Relaxed crystal structures

Nb6PdGa (Pm-3), relaxed in revTPSS:
{"group": "Pm-3", "cell": {"a": 5.139}, "sites": [["Nb", "6f", 0.2471, 0, 0.5], ["Pd", "1a", 0, 0, 0], ["Ga", "1b", 0.5, 0.5, 0.5]]}

Ti6HgTl (Pm-3), relaxed in r2SCAN:
{"group": "Pm-3", "cell": {"a": 5.211}, "sites": [["Ti", "6f", 0.2474, 0, 0.5], ["Hg", "1a", 0, 0, 0], ["Tl", "1b", 0.5, 0.5, 0.5]]}
